Relaxed structures: I4/mcm Ni2B(101) on C2/c LuNbO4(110)

6 cells of Ni2B(101) on 3 of LuNbO4(110), with [010] along [1-1-2]; the film is strained by −2.3% and −4.1% in the plane and +4.1% along its normal. The learned potential PET-MAD placed the film on the substrate, for up to three pairs of terminations. DFT then relaxed up to 6 Å on each side of the interface, with the rest of the substrate held and the rest of the film rigid, and the same atoms of each slab alone.

The interface (42 B, 24 Lu, 24 Nb, 84 Ni and 96 O atoms), relaxed in r2SCAN+rVV10:
270
Lattice="-7.3553 5.9421 0 -7.7014 -5.9421 0 0 0 43.2" pbc="T T F"
O -11.198 -0.088 6.625
O -6.179 -0.088 6.625
O -1.161 -0.088 6.625
O -6.718 -3.754 7.242
Lu -12.595 -1.725 7.158
Lu -7.576 -1.725 7.158
Lu -2.557 -1.725 7.158
O -9.055 2.189 7.242
O -4.036 2.189 7.242
O -9.156 -3.226 7.56
O -11.493 2.716 7.56
O -6.474 2.716 7.56
Nb -7.928 -5.079 7.89
Nb -10.265 0.863 7.89
Nb -5.246 0.863 7.89
O -13.937 -0.456 8.244
O -8.918 -0.456 8.244
O -3.899 -0.456 8.244
O -11.539 -1.672 8.915
O -6.52 -1.672 8.915
O -8.857 4.271 8.915
Nb -10.339 -3.134 9.047
Nb -5.32 -3.134 9.047
Nb -7.656 2.808 9.047
O -11.392 0.99 9.486
O -6.373 0.99 9.486
O -1.354 0.99 9.486
O -6.509 -4.338 9.935
O -8.845 1.604 9.935
O -3.826 1.604 9.935
O -9.192 -2.398 10.313
O -4.173 -2.398 10.313
Lu -12.941 -0.463 10.33
Lu -7.922 -0.463 10.33
Lu -2.903 -0.463 10.33
O -6.51 3.544 10.313
Lu -8.068 -3.948 11.508
O -11.838 -2.035 11.525
O -6.819 -2.035 11.525
Lu -10.405 1.994 11.508
Lu -5.386 1.994 11.508
O -9.155 3.907 11.525
O -14.472 -0.109 11.943
O -9.454 -0.109 11.943
O -4.435 -0.109 11.943
O -11.963 0.505 12.238
O -6.944 0.505 12.238
O -1.925 0.505 12.238
Nb -10.6 -1.422 12.744
Nb -5.582 -1.422 12.744
Nb -7.918 4.52 12.744
O -9.389 -2.797 13.046
O -4.37 -2.797 13.046
O -6.707 3.146 13.046
O -6.966 -3.868 13.462
O -9.302 2.074 13.462
O -4.283 2.074 13.462
Nb -13.11 0.7 13.764
Nb -8.091 0.7 13.764
Nb -3.072 0.7 13.764
O -11.747 -1.228 14.27
O -6.729 -1.228 14.27
O -1.71 -1.228 14.27
O -14.257 -0.614 14.565
O -9.238 -0.614 14.565
O -4.219 -0.614 14.565
Lu -8.264 -2.716 14.979
O -11.899 1.321 15.026
O -6.88 1.321 15.026
O -1.861 1.321 15.026
Lu -10.6 3.226 14.979
Lu -5.582 3.226 14.979
O -7.139 -4.277 16.123
O -9.475 1.666 16.123
O -4.456 1.666 16.123
Lu -10.774 -0.239 16.171
Lu -5.755 -0.239 16.171
Lu -0.736 -0.239 16.171
O -9.8 -2.341 16.584
O -4.781 -2.341 16.584
O -7.117 3.601 16.584
O -12.309 -1.727 16.88
O -7.29 -1.727 16.88
O -2.271 -1.727 16.88
Nb -5.928 -3.655 17.386
Nb -8.264 2.288 17.386
Nb -3.245 2.288 17.386
O -12.072 0.913 17.688
O -7.053 0.913 17.688
O -2.034 0.913 17.688
O -14.667 -0.159 18.104
O -9.648 -0.159 18.104
O -4.629 -0.159 18.104
Nb -8.437 -1.533 18.406
Nb -3.418 -1.533 18.406
Nb -5.755 4.409 18.406
O -7.074 -3.46 18.912
O -9.411 2.482 18.912
O -4.392 2.482 18.912
O -4.564 -2.853 19.191
O -9.58 -2.847 19.212
O -6.9 3.081 19.224
Lu -8.611 -4.949 19.634
O -12.212 -0.918 19.625
Lu -10.948 0.999 19.599
Lu -5.952 1.003 19.62
O -7.236 -0.897 19.663
O -2.203 -0.906 19.665
O -4.82 -0.582 20.712
Lu -11.114 -2.489 20.815
Lu -6.101 -2.487 20.783
O -9.846 -0.569 20.783
Lu -8.41 3.478 20.841
O -7.134 5.347 20.752
O -12.476 1.39 21.16
O -7.442 1.359 21.328
O -2.42 1.423 21.267
O -7.612 -3.944 21.536
O -9.954 2.004 21.546
O -4.953 1.979 21.55
Nb -13.65 0.129 22.003
Nb -3.643 0.114 21.953
Nb -8.673 0.073 22.055
O -12.499 -1.352 22.221
O -7.428 -1.304 22.299
O -2.357 -1.208 22.268
O -4.999 -2.453 22.749
O -9.996 -2.395 22.863
O -7.408 3.427 22.943
Nb -11.099 2.108 23.087
Nb -6.076 2.095 23.149
Nb -8.703 -3.783 23.159
O -7.569 -5.675 23.397
O -9.815 0.315 23.538
O -4.741 0.266 23.45
O -12.312 0.791 23.731
Lu -11.378 -1.205 24.024
Lu -6.202 -1.247 24.042
O -7.108 0.767 24.092
O -2.181 0.998 24.117
Lu -8.681 4.804 24.116
O -7.488 -3.07 24.377
O -5.001 2.982 24.394
O -10.149 3.103 24.36
Ni -2.754 1.551 26.046
Ni -6.762 0.671 26.117
Ni -6.849 -3.325 26.182
Ni -10.405 3.545 26.199
Ni -5.045 2.718 26.329
Ni -6.553 4.6 26.274
Ni -10.36 -0.331 26.359
B -10.926 -2.306 26.546
B -3.425 -0.373 26.533
B -7.365 -5.324 26.575
B -7.2 -1.278 26.634
Ni -12.702 0.64 26.61
B -7.137 2.666 26.573
Ni -8.977 -2.278 26.69
Ni -5.223 -1.304 26.716
B -10.912 1.587 26.659
Ni -8.918 1.663 26.747
Ni -1.414 -0.367 26.774
Ni -4.618 0.754 27.737
Ni -12.206 -1.321 27.82
Ni -8.54 -4.28 27.862
Ni -4.773 -3.311 27.852
Ni -8.413 -0.302 27.904
Ni -8.293 3.639 27.879
B -6.512 -4.322 28.005
B -6.36 -0.297 28.047
B -2.623 0.66 28.024
B -6.222 3.583 28.021
B -10.159 -1.352 28.104
B -10.083 2.628 28.078
Ni -10.763 -3.32 28.279
Ni -3.173 -1.322 28.339
Ni -6.825 1.668 28.319
Ni -6.955 -2.31 28.369
Ni -14.412 -0.33 28.403
Ni -10.641 0.664 28.462
Ni -8.968 -2.265 29.531
Ni -5.156 -1.244 29.518
Ni -1.38 -0.263 29.525
Ni -12.648 0.733 29.538
Ni -8.815 1.724 29.533
Ni -5.037 2.708 29.512
B -5.595 0.75 29.741
B -9.521 -4.211 29.774
B -5.714 -3.21 29.789
B -13.175 -1.24 29.786
B -9.375 -0.25 29.812
B -9.273 3.718 29.793
Ni -7.486 -4.206 30.006
Ni -11.166 -1.25 30.003
Ni -7.346 -0.243 30.015
Ni -3.587 0.739 29.97
Ni -11.046 2.727 30.009
Ni -7.24 3.713 30.008
Ni -10.693 -3.199 31.176
Ni -6.899 -2.208 31.176
Ni -3.106 -1.218 31.176
Ni -14.37 -0.227 31.176
Ni -10.577 0.763 31.176
Ni -6.784 1.753 31.176
B -8.664 -3.199 31.433
B -4.871 -2.208 31.433
B -12.342 -0.227 31.433
B -8.549 0.763 31.433
B -4.756 1.753 31.433
B -8.433 4.724 31.433
Ni -5.433 -4.167 31.675
Ni -9.111 -1.196 31.675
Ni -5.318 -0.205 31.675
Ni -1.525 0.785 31.675
Ni -8.996 2.766 31.675
Ni -5.203 3.756 31.675
Ni -7.435 -4.12 32.847
Ni -11.113 -1.149 32.847
Ni -7.32 -0.159 32.847
Ni -3.527 0.831 32.847
Ni -10.997 2.812 32.847
Ni -7.204 3.802 32.847
B -7.882 -2.125 33.078
B -4.089 -1.135 33.078
B -0.296 -0.145 33.078
B -11.56 0.846 33.078
B -7.767 1.836 33.078
B -3.974 2.827 33.078
Ni -9.655 -3.112 33.326
Ni -5.862 -2.122 33.326
Ni -2.069 -1.132 33.326
Ni -13.333 -0.141 33.326
Ni -9.54 0.849 33.326
Ni -5.747 1.84 33.326
Ni -5.374 -4.078 34.451
Ni -9.052 -1.107 34.451
Ni -5.259 -0.116 34.451
Ni -1.466 0.874 34.451
Ni -8.937 2.855 34.451
Ni -5.144 3.845 34.451
B -7.119 -5.072 34.794
B -10.797 -2.101 34.794
B -7.004 -1.111 34.794
B -3.211 -0.12 34.794
B -10.681 1.86 34.794
B -6.888 2.851 34.794
Ni -7.598 -3.068 35.013
Ni -3.805 -2.078 35.013
Ni -11.275 -0.097 35.013
Ni -7.482 0.894 35.013
Ni -3.69 1.884 35.013
Ni -7.367 4.855 35.013
Ni -9.609 -3.008 36.188
Ni -5.816 -2.017 36.188
Ni -2.023 -1.027 36.188
Ni -13.286 -0.037 36.188
Ni -9.493 0.954 36.188
Ni -5.7 1.944 36.188
B -6.346 -4.001 36.331
B -10.024 -1.03 36.331
B -6.231 -0.04 36.331
B -2.438 0.95 36.331
B -9.908 2.931 36.331
B -6.115 3.922 36.331
Ni -8.111 -4.985 36.566
Ni -11.788 -2.014 36.566
Ni -7.995 -1.024 36.566
Ni -4.202 -0.033 36.566
Ni -11.673 1.947 36.566
Ni -7.88 2.938 36.566

The strained slab of I4/mcm Ni2B(101) alone (42 B and 84 Ni atoms), relaxed in r2SCAN+rVV10:
126
Lattice="-7.3553 5.9421 0 -7.7014 -5.9421 0 0 0 24" pbc="T T F"
Ni -6.752 -3.338 6.851
Ni -10.43 -0.367 6.851
Ni -6.637 0.624 6.851
Ni -2.844 1.614 6.851
Ni -10.315 3.595 6.851
Ni -6.522 4.585 6.851
B -7.328 -5.296 7.093
B -11.005 -2.325 7.093
B -7.212 -1.334 7.093
B -3.419 -0.344 7.093
B -10.89 1.637 7.093
B -7.097 2.627 7.093
Ni -9.001 -2.306 7.242
Ni -5.208 -1.315 7.242
Ni -1.415 -0.325 7.242
Ni -12.679 0.666 7.242
Ni -8.886 1.656 7.242
Ni -5.093 2.646 7.242
Ni -8.513 -4.27 8.408
Ni -4.72 -3.279 8.408
Ni -12.19 -1.299 8.409
Ni -8.397 -0.308 8.408
Ni -4.604 0.682 8.408
Ni -8.282 3.653 8.408
B -6.476 -4.297 8.636
B -10.153 -1.326 8.635
B -6.36 -0.335 8.635
B -2.567 0.655 8.635
B -10.038 2.636 8.635
B -6.245 3.626 8.635
Ni -10.73 -3.276 8.948
Ni -6.937 -2.285 8.948
Ni -3.144 -1.295 8.948
Ni -14.408 -0.305 8.948
Ni -10.615 0.685 8.948
Ni -6.822 1.676 8.948
Ni -8.934 -2.232 10.1
Ni -5.141 -1.241 10.1
Ni -1.348 -0.251 10.1
Ni -12.612 0.739 10.1
Ni -8.819 1.73 10.1
Ni -5.026 2.72 10.1
B -9.488 -4.198 10.345
B -5.695 -3.208 10.345
B -13.165 -1.227 10.345
B -9.372 -0.237 10.345
B -5.579 0.754 10.345
B -9.257 3.725 10.345
Ni -7.465 -4.199 10.569
Ni -11.143 -1.228 10.569
Ni -7.35 -0.238 10.569
Ni -3.557 0.753 10.569
Ni -11.027 2.733 10.569
Ni -7.234 3.724 10.569
Ni -10.67 -3.184 11.747
Ni -6.877 -2.194 11.747
Ni -3.084 -1.204 11.747
Ni -14.348 -0.213 11.747
Ni -10.555 0.777 11.747
Ni -6.762 1.767 11.747
B -8.642 -3.184 12.004
B -4.848 -2.194 12.004
B -12.319 -0.213 12.004
B -8.526 0.777 12.004
B -4.733 1.767 12.004
B -8.411 4.738 12.004
Ni -5.411 -4.152 12.245
Ni -9.088 -1.181 12.245
Ni -5.295 -0.191 12.245
Ni -1.502 0.799 12.245
Ni -8.973 2.78 12.245
Ni -5.18 3.77 12.245
Ni -7.412 -4.106 13.418
Ni -11.09 -1.135 13.418
Ni -7.297 -0.145 13.418
Ni -3.504 0.846 13.418
Ni -10.975 2.826 13.418
Ni -7.182 3.817 13.418
B -7.86 -2.111 13.649
B -4.067 -1.121 13.649
B -0.274 -0.13 13.649
B -11.538 0.86 13.649
B -7.745 1.85 13.649
B -3.952 2.841 13.649
Ni -9.633 -3.098 13.896
Ni -5.84 -2.108 13.896
Ni -2.046 -1.117 13.896
Ni -13.31 -0.127 13.896
Ni -9.517 0.863 13.896
Ni -5.724 1.854 13.896
Ni -5.352 -4.063 15.022
Ni -9.03 -1.092 15.022
Ni -5.237 -0.102 15.022
Ni -1.444 0.888 15.022
Ni -8.914 2.869 15.022
Ni -5.121 3.859 15.022
B -7.097 -5.058 15.365
B -10.774 -2.087 15.365
B -6.981 -1.096 15.365
B -3.188 -0.106 15.365
B -10.659 1.875 15.365
B -6.866 2.865 15.365
Ni -7.575 -3.054 15.584
Ni -3.782 -2.063 15.584
Ni -11.253 -0.083 15.584
Ni -7.46 0.908 15.584
Ni -3.667 1.898 15.584
Ni -7.345 4.869 15.584
Ni -9.586 -2.994 16.759
Ni -5.793 -2.003 16.759
Ni -2 -1.013 16.759
Ni -13.264 -0.022 16.759
Ni -9.471 0.968 16.759
Ni -5.678 1.958 16.759
B -6.323 -3.987 16.902
B -10.001 -1.016 16.902
B -6.208 -0.026 16.902
B -2.415 0.965 16.902
B -9.886 2.945 16.902
B -6.093 3.936 16.902
Ni -8.088 -4.971 17.137
Ni -11.766 -2 17.137
Ni -7.973 -1.01 17.137
Ni -4.18 -0.019 17.137
Ni -11.65 1.961 17.137
Ni -7.857 2.952 17.137
